Relaxed structures: P42/mnm MnO2(110) on I-42d ZnCN2(110)

2 cells of MnO2(110) on 1 of ZnCN2(110), with [001] along [001]; the film is strained by −0.8% and −4.8% in the plane and +2.0% along its normal. The learned potential PET-MAD placed the film on the substrate, for up to three pairs of terminations. DFT then relaxed up to 6 Å on each side of the interface, with the rest of the substrate held and the rest of the film rigid, and the same atoms of each slab alone.

The interface (12 C, 28 Mn, 24 N, 56 O and 12 Zn atoms), relaxed in r2SCAN+rVV10:
132
Lattice="5.4492 0 0 2.7246 6.1467 0 0 0 53.76" pbc="T T F"
N 3.701 1.429 7.08
C 4.797 1.826 7.307
N 5.956 2.255 7.515
N 4.515 5.273 7.831
Zn 6.051 4.112 7.896
Zn 2.042 1.153 7.955
C 3.395 4.938 8.184
N 2.289 4.678 8.621
N 2.243 1.418 10.01
C 3.361 1.137 10.405
Zn 7.494 4.971 10.605
N 4.482 0.795 10.758
N 5.877 3.847 10.854
Zn 6.114 1.841 11.097
C 4.77 4.223 11.214
N 3.667 4.548 11.617
N 0.929 1.615 13.085
C 2.043 1.948 13.47
Zn 3.406 4.331 13.602
N 3.158 2.333 13.804
N 7.245 5.407 13.959
Zn 4.768 1.258 14.161
C 6.13 5.022 14.293
N 5.016 4.688 14.678
N 5.016 1.459 16.158
C 0.681 1.125 16.543
Zn 4.768 4.889 16.676
N 1.796 0.74 16.877
N 3.158 3.813 17.033
Zn 3.406 1.816 17.234
C 2.043 4.198 17.367
N 6.378 4.532 17.752
N 3.655 1.554 19.213
C 4.768 1.905 19.582
Zn 6.144 4.297 19.768
N 5.884 2.299 19.893
N 4.507 5.343 20.144
Zn 2.024 1.201 20.27
C 3.404 4.942 20.501
N 2.301 4.59 20.903
N 2.331 1.566 22.232
C 3.474 1.228 22.513
N 4.622 0.842 22.683
Zn 7.475 5.001 22.906
Zn 6.16 1.959 23.252
N 5.792 3.99 23.336
C 4.673 4.306 23.715
N 3.551 4.577 24.146
O 0.771 1.491 25.112
O 3.484 1.582 25.137
O 2.103 3.402 26.238
Mn 3.492 4.606 26.247
O 4.886 5.799 26.222
O 7.544 5.796 26.18
Mn 2.144 1.532 26.322
Mn 4.835 1.527 26.316
O 4.875 3.398 26.274
Mn 6.217 4.6 26.507
O 0.762 1.517 27.612
O 3.491 1.513 27.616
O 3.485 4.629 28.193
O 6.215 4.627 28.259
O 2.123 0.318 29.507
O 4.852 0.318 29.51
Mn 0.763 1.543 29.464
Mn 3.488 1.538 29.482
O 2.13 2.768 29.488
O 4.846 2.769 29.49
Mn 2.143 4.617 29.496
Mn 4.832 4.618 29.494
O 3.488 4.617 30.717
O 6.213 4.617 30.717
O 0.763 1.54 31.401
O 3.488 1.54 31.401
Mn 2.126 1.542 32.639
Mn 4.85 1.542 32.639
O 2.126 3.417 32.635
O 4.851 3.417 32.635
Mn 3.488 4.615 32.639
Mn 6.213 4.615 32.639
O 4.85 5.812 32.641
O 7.575 5.812 32.641
O 0.763 1.544 33.877
O 3.488 1.544 33.877
O 3.488 4.613 34.56
O 6.213 4.613 34.56
O 2.126 0.344 35.795
O 4.851 0.344 35.795
Mn 0.764 1.541 35.798
Mn 3.488 1.541 35.798
O 2.126 2.739 35.8
O 4.85 2.739 35.8
Mn 2.126 4.615 35.798
Mn 4.85 4.615 35.798
O 3.488 4.617 37.036
O 6.213 4.617 37.036
O 0.763 1.54 37.719
O 3.488 1.54 37.719
Mn 2.126 1.542 38.958
Mn 4.85 1.542 38.958
O 2.126 3.417 38.954
O 4.851 3.417 38.954
Mn 3.488 4.615 38.958
Mn 6.213 4.615 38.958
O 4.85 5.812 38.96
O 7.575 5.812 38.96
O 0.763 1.544 40.196
O 3.488 1.544 40.196
O 3.488 4.613 40.879
O 6.213 4.613 40.879
O 2.126 0.326 42.128
O 4.85 0.326 42.128
O 2.125 2.753 42.139
O 4.85 2.753 42.139
Mn 2.126 4.613 42.066
Mn 4.85 4.613 42.066
Mn 0.763 1.539 42.204
Mn 3.488 1.539 42.204
O 3.488 4.618 43.328
O 6.213 4.618 43.328
O 0.764 1.53 44.098
O 3.488 1.53 44.098
Mn 3.488 4.609 45.128
Mn 6.213 4.609 45.128
O 2.127 3.461 45.438
O 4.851 3.461 45.438
Mn 2.125 1.535 45.472
Mn 4.85 1.535 45.472
O 4.85 5.753 45.46
O 7.575 5.753 45.46
O 0.762 1.544 46.591
O 3.487 1.544 46.591

The slab of I-42d ZnCN2(110) alone (12 C, 24 N and 12 Zn atoms), relaxed in r2SCAN+rVV10:
48
Lattice="5.4492 0 0 2.7246 6.1467 0 0 0 30.24" pbc="T T F"
N 3.701 1.429 6.783
C 4.797 1.826 7.011
N 5.956 2.255 7.219
N 4.515 5.273 7.535
Zn 6.051 4.112 7.599
Zn 2.042 1.153 7.659
C 3.395 4.938 7.888
N 2.289 4.678 8.325
N 2.243 1.418 9.714
C 3.361 1.137 10.108
Zn 7.494 4.971 10.308
N 4.482 0.795 10.462
N 5.877 3.847 10.557
Zn 6.114 1.841 10.801
C 4.77 4.223 10.918
N 3.667 4.548 11.321
N 0.929 1.615 12.789
C 2.043 1.948 13.174
Zn 3.406 4.331 13.306
N 3.158 2.333 13.508
N 7.245 5.407 13.663
Zn 4.768 1.258 13.865
C 6.13 5.022 13.997
N 5.016 4.688 14.382
N 5.016 1.459 15.862
C 0.681 1.125 16.247
Zn 4.768 4.889 16.38
N 1.796 0.74 16.581
N 3.158 3.813 16.737
Zn 3.406 1.816 16.938
C 2.043 4.198 17.07
N 6.378 4.532 17.456
N 3.671 1.591 18.918
C 4.771 1.925 19.327
Zn 6.108 4.317 19.464
N 5.876 2.309 19.698
N 4.475 5.364 19.765
Zn 2.046 1.184 19.941
C 3.354 5.018 20.128
N 2.241 4.736 20.537
N 2.3 1.476 21.924
C 3.415 1.216 22.345
Zn 6.066 2.047 22.642
Zn 7.503 4.999 22.607
N 4.538 0.878 22.695
N 5.964 3.901 23.024
C 4.802 4.333 23.242
N 3.708 4.724 23.493

The strained slab of P42/mnm MnO2(110) alone (28 Mn and 56 O atoms), relaxed in r2SCAN+rVV10:
84
Lattice="5.4492 0 0 2.7246 6.1467 0 0 0 35.84" pbc="T T F"
O 0.759 1.545 7.22
O 3.484 1.544 7.22
O 2.122 3.433 8.309
O 4.847 3.433 8.309
O 4.847 5.8 8.305
O 7.572 5.8 8.305
Mn 2.122 1.543 8.377
Mn 4.846 1.543 8.377
Mn 3.485 4.617 8.573
Mn 6.209 4.617 8.573
O 0.759 1.543 9.714
O 3.484 1.543 9.714
O 3.486 4.62 10.348
O 6.211 4.62 10.348
O 2.123 0.317 11.605
O 4.848 0.317 11.605
Mn 0.761 1.545 11.561
Mn 3.485 1.545 11.561
O 2.123 2.774 11.604
O 4.848 2.774 11.604
Mn 2.124 4.619 11.63
Mn 4.849 4.619 11.631
O 3.487 4.621 12.839
O 6.211 4.621 12.839
O 0.762 1.543 13.522
O 3.487 1.543 13.522
Mn 2.124 1.545 14.76
Mn 4.849 1.545 14.76
O 2.125 3.421 14.757
O 4.849 3.421 14.757
Mn 3.487 4.618 14.76
Mn 6.212 4.618 14.76
O 4.849 5.816 14.762
O 7.574 5.816 14.762
O 0.762 1.547 15.998
O 3.487 1.547 15.998
O 3.487 4.617 16.681
O 6.211 4.617 16.681
O 2.125 0.347 17.916
O 4.849 0.347 17.916
Mn 0.762 1.545 17.92
Mn 3.487 1.545 17.92
O 2.124 2.742 17.922
O 4.849 2.742 17.922
Mn 2.124 4.618 17.92
Mn 4.849 4.618 17.92
O 3.487 4.621 19.158
O 6.211 4.621 19.158
O 0.762 1.543 19.841
O 3.487 1.543 19.841
Mn 2.124 1.545 21.079
Mn 4.849 1.545 21.079
O 2.125 3.421 21.076
O 4.849 3.421 21.076
Mn 3.487 4.618 21.079
Mn 6.212 4.618 21.079
O 4.849 5.816 21.081
O 7.574 5.816 21.081
O 0.762 1.547 22.317
O 3.487 1.547 22.317
O 3.487 4.617 23
O 6.211 4.617 23
O 2.124 0.33 24.25
O 4.849 0.33 24.25
Mn 2.124 4.617 24.187
Mn 4.849 4.617 24.187
Mn 0.762 1.542 24.326
Mn 3.487 1.542 24.326
O 2.124 2.756 24.26
O 4.849 2.756 24.26
O 3.487 4.622 25.45
O 6.211 4.622 25.45
O 0.762 1.533 26.219
O 3.487 1.533 26.219
Mn 3.487 4.613 27.249
Mn 6.212 4.613 27.249
Mn 2.124 1.539 27.593
Mn 4.848 1.539 27.593
O 2.125 3.465 27.56
O 4.85 3.465 27.56
O 4.849 5.757 27.582
O 7.574 5.757 27.582
O 0.761 1.547 28.712
O 3.486 1.547 28.712
